Relaxed structures from a DFT study of these cases:
- N in place of one Ti atom 0.4 Å below the Si/Ti-terminated TiSi(210) surface; axes b < c < a
- N in place of one Ti atom 0.8 Å below the Si/Ti-terminated TiSi(210) surface; axes b < c < a
- N in place of one Ti atom 3.1 Å below the Si/Ti-terminated TiSi(210) surface; axes b < c < a
- N in place of one Ti atom 5.1 Å below the Si/Ti-terminated TiSi(210) surface; axes b < c < a

They can include metastable forms, forms that only their symmetry keeps from distorting, and reference structures, such as a clean host or a free molecule. Many lattices were held, and may come from another functional. Learned potentials proposed many of the starting structures, and made any amorphous part.

A slab (1 N, 40 Si and 39 Ti atoms), relaxed in rev-vdW-DF2 with the first 24 atoms held:
80
Lattice="10.9641 0 0 -4.5495 8.8918 0 0 0 24" pbc="T T F"
Si 2.249 3.132 5.5
Si 7.063 4.437 5.5
Si -0.026 7.578 5.5
Si 4.788 8.883 5.5
Ti 0.701 1.08 5.642
Ti 4.493 4.382 5.642
Ti -1.574 5.526 5.642
Ti 2.218 8.828 5.642
Ti 3.853 1.25 6.136
Ti 8.75 2.393 6.136
Ti 1.578 5.696 6.136
Ti 6.475 6.839 6.136
Si 6.18 2.338 6.278
Si 0.03 3.644 6.278
Si 3.905 6.785 6.278
Si -2.245 8.089 6.278
Si -0.157 1.901 7.926
Si 4.657 3.206 7.926
Si -2.432 6.347 7.926
Si 2.382 7.652 7.926
Ti 2.087 3.151 8.068
Ti 6.984 4.295 8.068
Ti -0.188 7.597 8.068
Ti 4.709 8.741 8.068
Ti 1.447 0.037 8.566
Ti 6.347 1.151 8.581
Ti -0.83 4.482 8.574
Ti 4.072 5.598 8.582
Si 3.779 1.104 8.741
Si 8.586 2.411 8.685
Si 1.496 5.563 8.709
Si 6.317 6.851 8.684
Si 8.398 0.691 10.352
Ti -0.313 1.954 10.447
Si 2.27 1.988 10.398
Si 6.135 5.127 10.36
Si -0.007 6.452 10.387
Ti 4.585 3.076 10.5
Ti -2.586 6.366 10.471
Ti 2.322 7.517 10.507
Ti 5.446 7.683 10.926
Ti 7.762 3.248 10.965
Ti 1.688 4.398 10.999
Si -0.865 4.336 11.13
Si -3.183 8.782 11.106
Ti -0.626 8.838 11.124
Si 6.182 1.198 11.153
Si 3.928 5.633 11.159
Si -0.234 0.792 12.633
Si -2.38 5.188 12.729
Si 3.758 3.851 12.781
Si 1.461 8.354 12.785
Ti 8.226 0.729 12.947
Ti 5.984 5.15 12.951
Ti -0.081 6.323 13.011
Ti 2.119 1.742 13.083
Ti -3.028 7.561 13.289
Ti -0.674 3.173 13.431
Ti 5.387 2.016 13.451
Si 7.683 3.168 13.535
Ti 3.097 6.472 13.468
Si 5.388 7.622 13.489
Si 1.574 4.381 13.568
Si -0.745 8.857 13.903
N 2.012 0.133 14.559
Ti 0.032 0.699 15.12
Ti -2.31 5.163 15.232
Ti 3.754 4.002 15.288
Ti 1.492 8.416 15.299
Si 4.071 8.429 15.425
Si 1.472 2.82 15.515
Si 6.349 3.97 15.489
Ti 5.791 6.434 15.619
Ti 8.005 1.97 15.676
Si -0.659 7.132 15.667
Ti 0.885 5.289 15.77
Si -2.948 7.713 15.923
Si 5.299 1.922 16.053
Si -0.773 3.205 16.105
Si 3.164 6.357 16.141

A slab (1 N, 40 Si and 39 Ti atoms), relaxed in rev-vdW-DF2 with the first 24 atoms held:
80
Lattice="10.9641 0 0 -4.5495 8.8918 0 0 0 24" pbc="T T F"
Si 2.249 3.132 5.5
Si 7.063 4.437 5.5
Si -0.026 7.578 5.5
Si 4.788 8.883 5.5
Ti 0.701 1.08 5.642
Ti 4.493 4.382 5.642
Ti -1.574 5.526 5.642
Ti 2.218 8.828 5.642
Ti 3.853 1.25 6.136
Ti 8.75 2.393 6.136
Ti 1.578 5.696 6.136
Ti 6.475 6.839 6.136
Si 6.18 2.338 6.278
Si 0.03 3.644 6.278
Si 3.905 6.785 6.278
Si -2.245 8.089 6.278
Si -0.157 1.901 7.926
Si 4.657 3.206 7.926
Si -2.432 6.347 7.926
Si 2.382 7.652 7.926
Ti 2.087 3.151 8.068
Ti 6.984 4.295 8.068
Ti -0.188 7.597 8.068
Ti 4.709 8.741 8.068
Ti 1.442 0.028 8.556
Ti 6.35 1.154 8.573
Ti -0.831 4.476 8.575
Ti 4.08 5.6 8.578
Si 3.776 1.114 8.69
Si 8.593 2.409 8.698
Si 1.504 5.551 8.713
Si 6.315 6.848 8.698
Si 2.256 1.965 10.327
Si 8.402 0.682 10.362
Si 6.124 5.114 10.371
Si -0.008 6.421 10.368
Ti -0.322 1.92 10.484
Ti -2.594 6.355 10.482
Ti 2.326 7.506 10.487
Ti 4.546 3.086 10.557
Ti 7.754 3.248 10.984
Ti 1.706 4.358 11.023
Ti 5.459 7.686 10.969
Ti -0.605 8.839 10.959
Si 6.188 1.211 11.139
Si -0.878 4.324 11.142
Si -3.18 8.755 11.107
Si 3.929 5.62 11.166
Si -0.163 0.759 12.732
Si 1.493 8.312 12.72
Si -2.41 5.233 12.755
Ti 2.172 1.784 12.857
Ti -0.1 6.282 12.949
Ti 8.236 0.73 12.961
Ti 5.973 5.169 12.963
Si 3.764 3.928 13.05
Ti -0.696 3.171 13.439
Ti 3.077 6.47 13.446
Ti -3.006 7.64 13.431
Ti 5.359 1.963 13.511
Si 5.372 7.605 13.542
Si -0.705 8.713 13.497
Si 7.665 3.186 13.559
Si 1.503 4.452 13.582
N 3.499 2.525 14.197
Ti -0.165 0.695 15.242
Ti 1.391 8.406 15.222
Ti -2.431 5.144 15.274
Si 6.213 3.916 15.407
Si -0.923 7.248 15.448
Si 3.955 8.401 15.421
Ti 3.144 1.126 15.522
Si 1.258 2.867 15.48
Ti 7.932 1.928 15.699
Ti 0.694 5.346 15.74
Ti 5.668 6.417 15.704
Si -0.935 3.249 16.147
Si 3.061 6.316 16.093
Si -3.146 7.735 16.083
Si 5.493 1.797 16.303

A slab (1 N, 40 Si and 39 Ti atoms), relaxed in rev-vdW-DF2 with the first 24 atoms held:
80
Lattice="10.9641 0 0 -4.5495 8.8918 0 0 0 24" pbc="T T F"
Si 2.249 3.132 5.5
Si 7.063 4.437 5.5
Si -0.026 7.578 5.5
Si 4.788 8.883 5.5
Ti 0.701 1.08 5.642
Ti 4.493 4.382 5.642
Ti -1.574 5.526 5.642
Ti 2.218 8.828 5.642
Ti 3.853 1.25 6.136
Ti 8.75 2.393 6.136
Ti 1.578 5.696 6.136
Ti 6.475 6.839 6.136
Si 6.18 2.338 6.278
Si 0.03 3.644 6.278
Si 3.905 6.785 6.278
Si -2.245 8.089 6.278
Si -0.157 1.901 7.926
Si 4.657 3.206 7.926
Si -2.432 6.347 7.926
Si 2.382 7.652 7.926
Ti 2.087 3.151 8.068
Ti 6.984 4.295 8.068
Ti -0.188 7.597 8.068
Ti 4.709 8.741 8.068
Ti 1.441 0.028 8.573
Ti 6.35 1.154 8.569
Ti -0.831 4.478 8.574
Ti 4.076 5.6 8.573
Si 3.77 1.116 8.697
Si 8.592 2.41 8.697
Si 1.499 5.555 8.705
Si 6.316 6.852 8.694
Si 8.407 0.678 10.358
Si 2.262 1.982 10.368
Si 6.134 5.118 10.352
Si -0.009 6.425 10.368
Ti -0.313 1.927 10.49
Ti 4.571 3.07 10.516
Ti -2.588 6.362 10.496
Ti 2.329 7.496 10.501
Ti 7.753 3.246 10.976
Ti 1.68 4.385 10.987
Ti 5.466 7.68 10.962
Ti -0.599 8.838 10.972
Si 6.199 1.203 11.135
Si -0.883 4.328 11.142
Si -3.167 8.771 11.134
Si 3.933 5.595 11.158
Si -0.144 0.772 12.743
Si 1.449 8.335 12.729
Si -2.409 5.219 12.772
Ti 8.235 0.705 12.944
Ti 2.189 1.824 12.941
Si 3.791 3.908 12.927
Ti 6.006 5.154 12.924
Ti -0.083 6.26 12.957
Ti -0.713 3.173 13.436
Ti 3.045 6.492 13.378
Ti -3.014 7.617 13.435
Ti 5.365 1.98 13.453
Si 7.637 3.153 13.547
Si 5.364 7.586 13.513
Si -0.735 8.797 13.544
Si 1.576 4.382 13.58
Ti -0.237 0.65 15.242
Ti 1.367 8.266 15.226
Ti -2.579 5.059 15.276
Si 1.296 2.763 15.387
Si 5.896 3.895 15.417
Si -0.982 7.161 15.432
Si 3.914 8.324 15.394
Ti 2.963 0.838 15.682
Ti 7.829 1.891 15.681
Ti 0.57 5.241 15.708
Ti 5.681 6.427 15.696
Si 3.034 5.584 15.934
Si 5.324 1.675 16.117
Si -0.97 3.168 16.086
Si -3.158 7.714 16.131
N 4.617 4.948 16.272

A slab (1 N, 40 Si and 39 Ti atoms), relaxed in rev-vdW-DF2 with the first 24 atoms held:
80
Lattice="10.9641 0 0 -4.5495 8.8918 0 0 0 24" pbc="T T F"
Si 2.249 3.132 5.5
Si 7.063 4.437 5.5
Si -0.026 7.578 5.5
Si 4.788 8.883 5.5
Ti 0.701 1.08 5.642
Ti 4.493 4.382 5.642
Ti -1.574 5.526 5.642
Ti 2.218 8.828 5.642
Ti 3.853 1.25 6.136
Ti 8.75 2.393 6.136
Ti 1.578 5.696 6.136
Ti 6.475 6.839 6.136
Si 6.18 2.338 6.278
Si 0.03 3.644 6.278
Si 3.905 6.785 6.278
Si -2.245 8.089 6.278
Si -0.157 1.901 7.926
Si 4.657 3.206 7.926
Si -2.432 6.347 7.926
Si 2.382 7.652 7.926
Ti 2.087 3.151 8.068
Ti 6.984 4.295 8.068
Ti -0.188 7.597 8.068
Ti 4.709 8.741 8.068
Ti 1.446 0.035 8.575
Ti 6.348 1.145 8.568
Ti -0.834 4.471 8.585
Ti 4.075 5.602 8.578
Si 3.771 1.112 8.695
Si 8.597 2.377 8.691
Si 1.496 5.561 8.703
Si 6.317 6.862 8.693
Si 2.274 1.975 10.383
Si 6.115 5.141 10.353
Si -0.004 6.426 10.376
Si 8.441 0.719 10.471
Ti -0.285 1.928 10.477
Ti 4.588 3.064 10.482
Ti -2.584 6.368 10.483
Ti 2.308 7.523 10.49
Ti 7.742 3.294 10.904
Ti 1.684 4.391 10.99
Ti 5.487 7.692 10.979
Ti -0.56 8.835 10.967
Si 6.228 1.218 11.146
Si -3.143 8.777 11.148
Si -0.883 4.321 11.161
Si 3.908 5.658 11.159
Si -0.335 0.742 12.72
Si 3.742 3.854 12.742
Si -2.408 5.282 12.761
Si 1.653 8.415 12.819
Ti 5.968 5.145 12.937
Ti 2.144 1.762 12.982
Ti -0.038 6.262 12.964
Ti 5.354 2.013 13.426
Si 7.585 3.235 13.421
Ti -0.741 3.161 13.524
Ti 3.071 6.391 13.501
Si 5.347 7.518 13.521
Ti -3.039 7.664 13.475
Si -0.661 8.76 13.537
Si 1.567 4.316 13.575
N 9.481 1.3 14.02
Ti -0.095 0.606 15.329
Ti 8.122 1.797 15.312
Ti 3.684 3.841 15.261
Ti -2.407 5.059 15.255
Ti 1.387 8.285 15.3
Si 6.277 3.875 15.414
Si -0.904 7.15 15.432
Si 1.361 2.713 15.493
Ti 5.678 6.337 15.649
Ti 3.022 0.807 15.694
Ti 0.711 5.254 15.737
Si 3.961 8.194 15.654
Si 5.352 1.78 16.053
Si 3.036 6.151 16.21
Si -3.114 7.571 16.152
Si -0.864 3.24 16.251

A slab (1 N, 40 Si and 39 Ti atoms), relaxed in rev-vdW-DF2 with the first 24 atoms held:
80
Lattice="10.9641 0 0 -4.5495 8.8918 0 0 0 24" pbc="T T F"
Si 2.249 3.132 5.5
Si 7.063 4.437 5.5
Si -0.026 7.578 5.5
Si 4.788 8.883 5.5
Ti 0.701 1.08 5.642
Ti 4.493 4.382 5.642
Ti -1.574 5.526 5.642
Ti 2.218 8.828 5.642
Ti 3.853 1.25 6.136
Ti 8.75 2.393 6.136
Ti 1.578 5.696 6.136
Ti 6.475 6.839 6.136
Si 6.18 2.338 6.278
Si 0.03 3.644 6.278
Si 3.905 6.785 6.278
Si -2.245 8.089 6.278
Si -0.157 1.901 7.926
Si 4.657 3.206 7.926
Si -2.432 6.347 7.926
Si 2.382 7.652 7.926
Ti 2.087 3.151 8.068
Ti 6.984 4.295 8.068
Ti -0.188 7.597 8.068
Ti 4.709 8.741 8.068
Ti 1.464 0.048 8.592
Ti 6.36 1.153 8.571
Ti -0.833 4.478 8.582
Ti 4.077 5.598 8.561
Si 3.783 1.112 8.707
Si 8.593 2.392 8.724
Si 1.495 5.565 8.699
Si 6.331 6.901 8.783
Si 6.119 5.074 10.293
Si 8.52 0.591 10.402
Si 2.286 1.976 10.373
Si -0.027 6.454 10.372
Ti -0.279 1.968 10.481
Ti 4.598 3.055 10.482
Ti 2.291 7.528 10.478
Ti -2.648 6.363 10.58
Ti 7.79 3.279 10.984
Ti 1.755 4.421 10.973
Ti -0.625 8.86 11.006
Si 6.253 1.21 11.12
Si 4.035 5.781 11.148
Si -3.392 8.742 11.122
Si -0.817 4.345 11.151
N 6.805 7.256 12.009
Si 3.831 3.949 12.723
Si -0.135 1.008 12.777
Si -2.263 5.208 12.817
Si 1.547 8.365 12.756
Ti 6.12 5.244 12.863
Ti 8.292 0.773 12.964
Ti 2.265 1.822 12.96
Ti 0.006 6.313 12.972
Si 5.44 7.694 13.241
Ti 5.417 2.056 13.417
Ti 3.16 6.509 13.439
Ti -0.643 3.288 13.498
Si 1.652 4.393 13.549
Ti -2.869 7.634 13.527
Si 7.721 3.19 13.56
Si -0.624 8.836 13.57
Ti -0.065 0.63 15.228
Ti 3.717 3.968 15.237
Ti -2.365 5.138 15.304
Ti 1.446 8.42 15.275
Si 1.428 2.773 15.448
Si 6.292 3.991 15.421
Si 4.036 8.419 15.418
Ti 5.737 6.468 15.51
Si -0.826 7.22 15.507
Ti 3.059 0.877 15.715
Ti 7.985 1.958 15.696
Ti 0.812 5.319 15.709
Si 5.359 1.901 16.1
Si -0.807 3.227 16.141
Si 3.126 6.334 16.089
Si -3.079 7.677 16.176

A slab (1 N, 40 Si and 39 Ti atoms), relaxed in rev-vdW-DF2 with the first 24 atoms held:
80
Lattice="10.9641 0 0 -4.5495 8.8918 0 0 0 24" pbc="T T F"
Si 2.249 3.132 5.5
Si 7.063 4.437 5.5
Si -0.026 7.578 5.5
Si 4.788 8.883 5.5
Ti 0.701 1.08 5.642
Ti 4.493 4.382 5.642
Ti -1.574 5.526 5.642
Ti 2.218 8.828 5.642
Ti 3.853 1.25 6.136
Ti 8.75 2.393 6.136
Ti 1.578 5.696 6.136
Ti 6.475 6.839 6.136
Si 6.18 2.338 6.278
Si 0.03 3.644 6.278
Si 3.905 6.785 6.278
Si -2.245 8.089 6.278
Si -0.157 1.901 7.926
Si 4.657 3.206 7.926
Si -2.432 6.347 7.926
Si 2.382 7.652 7.926
Ti 2.087 3.151 8.068
Ti 6.984 4.295 8.068
Ti -0.188 7.597 8.068
Ti 4.709 8.741 8.068
Ti 4.095 5.594 8.545
Ti 1.485 0.051 8.555
Ti 6.412 1.159 8.579
Ti -0.782 4.501 8.59
Si 3.818 1.118 8.7
Si 8.622 2.437 8.713
Si 1.551 5.565 8.695
Si 6.326 6.966 8.997
N 4.612 7.12 9.809
Si 8.564 0.71 10.417
Si 2.334 1.974 10.381
Si 6.343 5.03 10.431
Si 0.105 6.468 10.378
Ti 2.509 7.542 10.426
Ti -0.232 1.988 10.486
Ti 4.65 3.126 10.479
Ti -2.474 6.373 10.491
Ti 7.901 3.233 11.007
Ti 1.871 4.454 10.968
Ti -0.524 8.873 10.976
Si 6.293 1.237 11.129
Si -3.202 8.743 11.086
Si -0.744 4.37 11.163
Si 4.241 5.845 11.19
Si -0.063 0.793 12.72
Si 1.591 8.336 12.718
Si 3.847 3.903 12.753
Si -2.303 5.249 12.767
Ti 8.326 0.75 12.961
Ti 2.291 1.82 12.976
Ti 6.076 5.139 12.981
Ti 0.034 6.291 12.966
Ti 5.46 2.02 13.44
Ti -0.606 3.18 13.445
Ti 3.175 6.457 13.443
Ti -2.896 7.638 13.427
Si 5.438 7.604 13.402
Si 1.664 4.369 13.54
Si -0.615 8.814 13.53
Si 7.764 3.178 13.564
Ti -0.069 0.66 15.241
Ti 1.461 8.381 15.239
Ti 3.738 3.938 15.272
Ti -2.346 5.109 15.274
Si -0.829 7.203 15.438
Si 4.055 8.371 15.387
Si 1.447 2.757 15.451
Si 6.323 3.939 15.464
Ti 5.737 6.39 15.629
Ti 3.082 0.857 15.677
Ti 8.016 1.912 15.69
Ti 0.809 5.302 15.694
Si 5.389 1.848 16.109
Si -0.796 3.209 16.109
Si 3.109 6.303 16.106
Si -3.078 7.662 16.084
